Relaxed structures: Fm-3m Co2MnSi(110) on Fm-3m Co2FeSi(110)

1 cell of Co2MnSi(110) on 1 of Co2FeSi(110), with [1-10] along [1-10]; the film is strained by +0.3% and +0.3% in the plane and −0.3% along its normal. The learned potential PET-MAD placed the film on the substrate, for up to three pairs of terminations. DFT then relaxed up to 6 Å on each side of the interface, with the rest of the substrate held and the rest of the film rigid, and the same atoms of each slab alone.

The interface (24 Co, 6 Fe, 6 Mn and 12 Si atoms), relaxed in r2SCAN+rVV10:
48
Lattice="3.9508 0 0 0 5.5873 0 0 0 35.84" pbc="T T F"
Si 1.975 0 7.101
Co 0 1.397 7.101
Fe 1.975 2.794 7.101
Co 0 4.19 7.101
Fe 0 0 9.076
Co 1.975 1.397 9.076
Si 0 2.794 9.076
Co 1.975 4.19 9.076
Si 1.975 0 11.052
Co 0 1.397 11.052
Fe 1.975 2.794 11.052
Co 0 4.19 11.052
Co 1.975 1.394 13.014
Si 3.95 2.794 13.019
Co 1.974 4.193 13.015
Fe 0 5.584 13.024
Co 3.947 1.393 14.969
Fe 1.975 2.794 15
Co 0.002 4.183 14.982
Si 1.972 5.586 15.003
Co 1.969 1.402 16.92
Si 0.019 2.778 16.93
Co 2.002 4.195 16.944
Fe 3.915 5.574 16.986
Co 1.53 0.047 18.996
Mn 3.518 1.476 19.019
Co 1.497 2.896 18.953
Si 3.479 4.296 19.133
Co 3.503 0.093 21.011
Si 1.528 1.474 20.982
Co 3.498 2.865 20.994
Mn 1.524 4.264 20.991
Co 1.522 0.081 22.96
Mn 3.498 1.478 22.972
Co 1.523 2.868 22.958
Si 3.499 4.269 22.968
Co 3.499 0.077 24.931
Si 1.524 1.474 24.931
Co 3.499 2.871 24.931
Mn 1.524 4.268 24.931
Co 1.524 0.077 26.896
Mn 3.499 1.474 26.896
Co 1.524 2.871 26.896
Si 3.499 4.268 26.896
Co 3.499 0.077 28.861
Si 1.524 1.474 28.861
Co 3.499 2.871 28.861
Mn 1.524 4.268 28.861

The strained slab of Fm-3m Co2MnSi(110) alone (12 Co, 6 Mn and 6 Si atoms), relaxed in r2SCAN+rVV10:
24
Lattice="3.9508 0 0 0 5.5873 0 0 0 23.04" pbc="T T F"
Mn 3.529 1.38 6.533
Co 1.554 2.855 6.619
Co 1.554 5.493 6.619
Si 3.529 4.174 6.692
Si 1.554 1.38 8.524
Co 3.529 0 8.583
Co 3.529 2.76 8.583
Mn 1.554 4.174 8.587
Mn 3.529 1.38 10.544
Co 1.554 2.77 10.536
Si 3.529 4.174 10.532
Co 1.554 5.577 10.536
Si 1.554 1.38 12.502
Co 3.529 2.777 12.502
Mn 1.554 4.174 12.502
Co 3.529 5.571 12.502
Mn 3.529 1.38 14.467
Co 1.554 2.777 14.467
Si 3.529 4.174 14.467
Co 1.554 5.571 14.467
Si 1.554 1.38 16.432
Co 3.529 2.777 16.432
Mn 1.554 4.174 16.432
Co 3.529 5.571 16.432
